Relaxed structures from a DFT study of SiH4 adsorbed on Si-terminated C54-TiSi2(111) precovered with 4.4 CH3CH(CH3)O per nm²

They can include metastable forms and reference structures, such as a clean host or a free molecule. Learned potentials proposed many of the starting structures, and made any amorphous part.

A slab (C18H46O6Si49Ti24), relaxed in rev-vdW-DF2 with the first 30 atoms held:
143
Lattice="11.8869 0 0 -3.2621 11.4608 0 0 0 25" pbc="T T F"
Si 0.07 2.651 6
Si 6.014 2.651 6
Si 2.945 6.471 6
Si 8.889 6.471 6
Si -0.123 10.292 6
Si 5.82 10.292 6
Si 3.042 1.896 6.934
Si 8.986 1.896 6.934
Si -0.026 5.716 6.934
Si 5.917 5.716 6.934
Si 2.849 9.536 6.934
Si 8.792 9.536 6.934
Ti 5.072 0.384 7.256
Ti 11.016 0.384 7.256
Ti 2.004 4.204 7.256
Ti 7.947 4.204 7.256
Ti -1.065 8.024 7.256
Ti 4.879 8.024 7.256
Ti -0.968 3.448 8.19
Ti 4.975 3.448 8.19
Ti 1.907 7.269 8.19
Ti 7.85 7.269 8.19
Ti -1.162 11.089 8.19
Ti 4.782 11.089 8.19
Si 1.062 1.936 8.512
Si 7.005 1.936 8.512
Si 3.937 5.757 8.512
Si 9.88 5.757 8.512
Si 0.868 9.577 8.512
Si 6.812 9.577 8.512
Si 4.016 1.219 9.444
Si 9.976 1.218 9.446
Si 0.923 5.018 9.459
Si 6.858 5.008 9.453
Si -2.156 8.833 9.457
Si 3.786 8.835 9.452
Si 2.922 3.448 9.745
Si 8.857 3.443 9.735
Si -0.135 7.27 9.714
Si 5.806 7.265 9.711
Si 2.73 11.088 9.699
Si 8.678 11.091 9.708
Si 8.727 6.517 10.543
Si -0.249 10.306 10.535
Si 5.694 10.303 10.511
Si 2.8 6.524 10.555
Si 0 2.742 10.694
Si 5.929 2.712 10.705
Ti 2.005 1.145 11.082
Ti 7.96 1.135 11.053
Ti 4.829 5.038 11.113
Ti -1.12 5.057 11.122
Ti 1.798 8.812 11.114
Ti 7.738 8.807 11.117
Ti 4.964 0.422 11.854
Ti 10.95 0.451 11.872
Ti -1.162 8.041 11.881
Ti 4.774 8.05 11.875
Ti 1.895 4.203 11.983
Ti 7.816 4.165 11.973
Si 3.96 2.72 12.211
Si 9.917 2.728 12.178
Si 6.822 6.532 12.239
Si 0.899 6.558 12.244
Si -2.291 10.327 12.22
Si 3.638 10.34 12.226
Si 0.042 10.254 12.898
Si 5.971 10.313 12.851
Si 9.152 6.264 12.998
Si 3.237 6.307 13.056
Si 6.203 1.694 13.546
Si 0.277 1.872 13.545
O 7.017 3.193 13.743
O 0.994 3.418 13.77
H 7.981 8.785 14.467
H 7.797 4.781 14.702
O 3.51 6.226 14.725
O 9.448 6.463 14.664
H 5.282 8.281 14.679
H 1.521 5.114 14.76
H 9.269 2.828 15.047
C 7.365 3.832 15.04
H 2.404 10.678 15.038
O 6.357 1.177 15.11
O 0.341 1.42 15.136
C 1.21 4.111 15.08
H 8.645 10.849 15.073
H 3.244 3.392 15.164
H 9.683 0.474 15.328
H -0.864 4.712 15.261
H 5.377 4.671 15.26
H 7.468 6.559 15.257
H 2.883 8.068 15.445
C 8.374 8.482 15.449
H 3.74 0.709 15.493
C 8.445 6.976 15.565
H 0.331 7.731 15.637
H -2.505 8.904 15.567
C 8.449 3.048 15.747
C 3.626 7.283 15.692
C 5.022 7.877 15.672
C 5.781 0.041 15.772
C 11.792 0.219 15.788
C 2.362 3.457 15.819
C 6.122 4.122 15.857
C -0.074 4.252 15.871
H 5.75 7.096 15.927
C 10.336 0.334 16.201
H 8.068 2.111 16.159
H 2.094 2.457 16.173
H 5.67 3.201 16.245
H 7.719 8.897 16.23
C 4.418 0.43 16.313
H -0.419 3.295 16.277
H 5.11 8.693 16.404
H 4.472 10.859 16.436
H 8.868 3.649 16.566
H 2.637 4.079 16.682
H 6.403 4.751 16.717
H 0.123 4.933 16.714
H 6.763 10.877 16.722
H -1.415 11.364 16.697
H 10.198 1.18 16.892
H 0.713 11.053 16.868
C 3.489 11.087 16.867
C 0.8 0.014 16.998
H 4.508 1.285 17.003
C 8.747 6.54 16.991
H 8.921 5.461 17.062
H 2.326 6.261 17.116
C 3.333 6.695 17.066
Si 0.228 8.148 17.065
H 4.059 5.898 17.288
H -0.938 9.046 17.263
H 9.637 7.053 17.377
H 3.119 10.195 17.392
H 1.451 8.88 17.485
H 6.87 0.437 17.603
H 7.901 6.804 17.645
H -2.762 10.576 17.555
H 0.72 0.881 17.674
H 3.419 7.467 17.844
H 0.067 6.958 17.947

A slab (C18H46O6Si49Ti24), relaxed in rev-vdW-DF2 with the first 30 atoms held:
143
Lattice="11.8869 0 0 -3.2621 11.4608 0 0 0 25" pbc="T T F"
Si 0.07 2.651 6
Si 6.014 2.651 6
Si 2.945 6.471 6
Si 8.889 6.471 6
Si -0.123 10.292 6
Si 5.82 10.292 6
Si 3.042 1.896 6.934
Si 8.986 1.896 6.934
Si -0.026 5.716 6.934
Si 5.917 5.716 6.934
Si 2.849 9.536 6.934
Si 8.792 9.536 6.934
Ti 5.072 0.384 7.256
Ti 11.016 0.384 7.256
Ti 2.004 4.204 7.256
Ti 7.947 4.204 7.256
Ti -1.065 8.024 7.256
Ti 4.879 8.024 7.256
Ti -0.968 3.448 8.19
Ti 4.975 3.448 8.19
Ti 1.907 7.269 8.19
Ti 7.85 7.269 8.19
Ti -1.162 11.089 8.19
Ti 4.782 11.089 8.19
Si 1.062 1.936 8.512
Si 7.005 1.936 8.512
Si 3.937 5.757 8.512
Si 9.88 5.757 8.512
Si 0.868 9.577 8.512
Si 6.812 9.577 8.512
Si 9.927 1.194 9.448
Si -2.108 8.859 9.439
Si 3.822 8.859 9.443
Si 3.981 1.184 9.452
Si 0.907 5.011 9.458
Si 6.864 5.016 9.456
Si 2.927 3.443 9.71
Si 8.868 3.449 9.727
Si -0.141 7.276 9.697
Si 5.795 7.27 9.693
Si 2.721 11.089 9.74
Si 8.666 11.086 9.73
Si -0.091 2.695 10.547
Si 5.884 2.717 10.548
Si 2.81 6.492 10.532
Si 8.764 6.48 10.514
Si 5.745 10.342 10.703
Si -0.197 10.374 10.703
Ti 7.77 8.773 11.045
Ti 1.947 1.224 11.113
Ti 7.902 1.2 11.086
Ti -1.098 4.984 11.12
Ti 4.846 4.998 11.086
Ti 1.809 8.789 11.075
Ti 1.9 4.22 11.878
Ti 7.862 4.245 11.941
Ti -1.13 8.086 11.864
Ti 4.775 8.051 11.858
Ti 10.887 0.34 11.965
Ti 4.957 0.351 11.995
Si 3.925 2.737 12.219
Si 9.899 2.7 12.245
Si 0.788 6.509 12.204
Si 6.721 6.533 12.201
Si 3.767 10.336 12.186
Si -2.165 10.37 12.177
Si 6.276 2.405 12.871
Si 3.13 6.402 12.891
Si 9.053 6.53 12.855
Si 0.341 2.438 13.017
Si 6.018 9.316 13.557
Si 0.012 9.488 13.578
O 6.825 10.827 13.743
O 0.809 11 13.798
O 6.981 3.631 13.906
H -0.653 4.899 14.525
H 10.74 1.014 14.693
O 0.65 2.524 14.69
H 4.711 1.197 14.762
H 8.583 2.801 14.925
C 10.402 0.028 15.032
H -2.742 10.688 15.041
C 4.327 0.221 15.098
H 8.772 5.281 15.086
H -0.302 7.028 15.053
O 6.19 8.838 15.134
C 7.685 3.401 15.166
O 0.015 9.059 15.181
H 3.049 10.825 15.241
H 8.322 0.535 15.255
H 2.296 0.959 15.259
H 5.706 6.828 15.303
H 3.583 8.133 15.322
C -0.212 4.633 15.498
H 0.814 5.034 15.534
H 9.394 8.084 15.475
H 10.668 2.749 15.573
H 6.538 1.652 15.709
C -0.185 3.133 15.686
C 8.288 10.789 15.724
C 8.09 4.734 15.753
C -0.368 7.829 15.809
C 9.162 0.214 15.886
C 3.058 0.474 15.884
H 7.2 5.352 15.928
C 5.643 7.759 15.902
C 2.148 10.943 15.864
H 3.685 4.554 16.039
C 6.771 2.644 16.107
H 7.987 9.8 16.075
H 5.831 3.202 16.231
C 4.189 8.043 16.236
H 1.802 9.953 16.172
H -0.809 5.1 16.294
C -1.797 7.928 16.312
H -0.608 11.015 16.323
H 5.618 10.758 16.414
H 9.356 1.003 16.631
H 1.63 7.439 16.552
H 8.615 11.384 16.588
H 3.302 1.172 16.701
H 8.601 4.571 16.716
H 5.679 0.051 16.767
H 9.808 7 16.832
H 3.777 7.227 16.848
H 4.101 8.975 16.817
H 7.546 7.484 16.915
C 0.614 7.573 16.943
H -1.896 8.764 17.022
H 7.241 2.516 17.093
C 0.338 2.762 17.066
H 0.376 1.677 17.216
H 1.356 3.155 17.197
C 6.491 7.651 17.163
Si 3.764 4.482 17.528
H 0.339 6.67 17.506
H 0.614 8.426 17.64
H 6.414 8.584 17.744
H -0.302 3.202 17.846
H 6.146 6.823 17.797
H 3.666 3.063 17.973
H 5.068 5.027 17.999
H 2.651 5.265 18.138

A slab (C18H42O6Si48Ti24), relaxed in rev-vdW-DF2 with the first 30 atoms held:
138
Lattice="11.8869 0 0 -3.2621 11.4608 0 0 0 27.5" pbc="T T F"
Si 0.07 2.651 6
Si 6.014 2.651 6
Si 2.945 6.471 6
Si 8.889 6.471 6
Si -0.123 10.292 6
Si 5.82 10.292 6
Si 3.042 1.896 6.934
Si 8.986 1.896 6.934
Si -0.026 5.716 6.934
Si 5.917 5.716 6.934
Si 2.849 9.536 6.934
Si 8.792 9.536 6.934
Ti 5.072 0.384 7.256
Ti 11.016 0.384 7.256
Ti 2.004 4.204 7.256
Ti 7.947 4.204 7.256
Ti -1.065 8.024 7.256
Ti 4.879 8.024 7.256
Ti -0.968 3.448 8.19
Ti 4.975 3.448 8.19
Ti 1.907 7.269 8.19
Ti 7.85 7.269 8.19
Ti -1.162 11.089 8.19
Ti 4.782 11.089 8.19
Si 1.062 1.936 8.512
Si 7.005 1.936 8.512
Si 3.937 5.757 8.512
Si 9.88 5.757 8.512
Si 0.868 9.577 8.512
Si 6.812 9.577 8.512
Si 3.985 1.191 9.439
Si 9.928 1.191 9.439
Si 0.912 5.019 9.448
Si 6.856 5.019 9.448
Si -2.125 8.854 9.442
Si 3.818 8.854 9.442
Si 2.919 3.447 9.718
Si 8.863 3.447 9.718
Si -0.147 7.276 9.693
Si 5.796 7.276 9.693
Si 2.719 11.088 9.735
Si 8.663 11.088 9.735
Si 2.804 6.477 10.527
Si 8.747 6.477 10.527
Si -0.054 2.725 10.556
Si 5.889 2.725 10.556
Si -0.199 10.345 10.701
Si 5.744 10.345 10.701
Ti 1.967 1.196 11.062
Ti 7.91 1.196 11.062
Ti -1.112 5 11.081
Ti 4.831 5 11.081
Ti 1.812 8.778 11.078
Ti 7.755 8.778 11.078
Ti 1.917 4.22 11.939
Ti 7.861 4.22 11.939
Ti -1.148 8.06 11.864
Ti 4.795 8.06 11.865
Ti 4.944 0.329 11.989
Ti 10.887 0.329 11.988
Si 3.966 2.721 12.175
Si 9.909 2.721 12.175
Si 0.786 6.506 12.181
Si 6.729 6.506 12.181
Si -2.187 10.331 12.175
Si 3.757 10.331 12.175
Si 0.385 2.291 12.874
Si 6.329 2.291 12.874
Si 3.131 6.468 12.876
Si 9.074 6.468 12.876
Si 0.015 9.452 13.572
Si 5.958 9.452 13.573
O 0.769 10.984 13.798
O 6.712 10.984 13.798
O 1.178 3.453 13.89
O 7.122 3.453 13.89
H 4.408 1.301 14.681
H 10.352 1.302 14.681
H 0.437 5.202 14.684
H 6.38 5.203 14.683
H 1.991 0.877 14.929
H 7.934 0.876 14.928
C 4.076 0.32 15.049
C 10.019 0.32 15.048
H -0.634 7.033 15.023
H 5.31 7.033 15.024
C 0.793 4.228 15.066
C 6.736 4.228 15.065
H 4.734 3.413 15.192
H 10.678 3.412 15.194
O 0.05 8.986 15.175
O 5.993 8.987 15.176
H 2.824 4.932 15.314
H 8.767 4.932 15.314
H 3.325 8.507 15.286
H 9.268 8.508 15.286
H -3.142 11.055 15.445
H 2.801 11.054 15.445
C 2.704 0.485 15.669
C 8.648 0.485 15.669
C -0.321 3.539 15.83
C 5.622 3.541 15.828
C -0.602 7.851 15.769
C 5.341 7.852 15.77
C 2.049 4.414 15.898
C 7.991 4.414 15.898
C 1.862 11.219 15.99
C 7.806 11.22 15.989
H -0.934 11 16.077
H 5.01 11 16.078
H 0.011 2.555 16.196
H 5.953 2.557 16.195
H 2.44 3.435 16.212
H 8.382 3.435 16.212
C -2.027 8.206 16.162
C 3.916 8.206 16.163
H 1.535 10.271 16.43
H 7.479 10.271 16.429
H 2.777 1.211 16.495
H 8.721 1.212 16.494
H 3.432 7.327 16.616
H 9.375 7.327 16.616
H -0.608 4.152 16.699
H 5.333 4.154 16.697
H 1.258 7.206 16.667
H 7.201 7.208 16.67
H 5.316 0.481 16.799
H 11.259 0.481 16.799
H 1.829 5.007 16.797
H 7.771 5.008 16.797
H -2.035 9.022 16.902
H 3.907 9.023 16.902
C 0.228 7.432 16.971
C 6.172 7.434 16.973
H -0.207 6.541 17.45
H 5.736 6.543 17.451
H 0.256 8.243 17.716
H 6.199 8.246 17.717
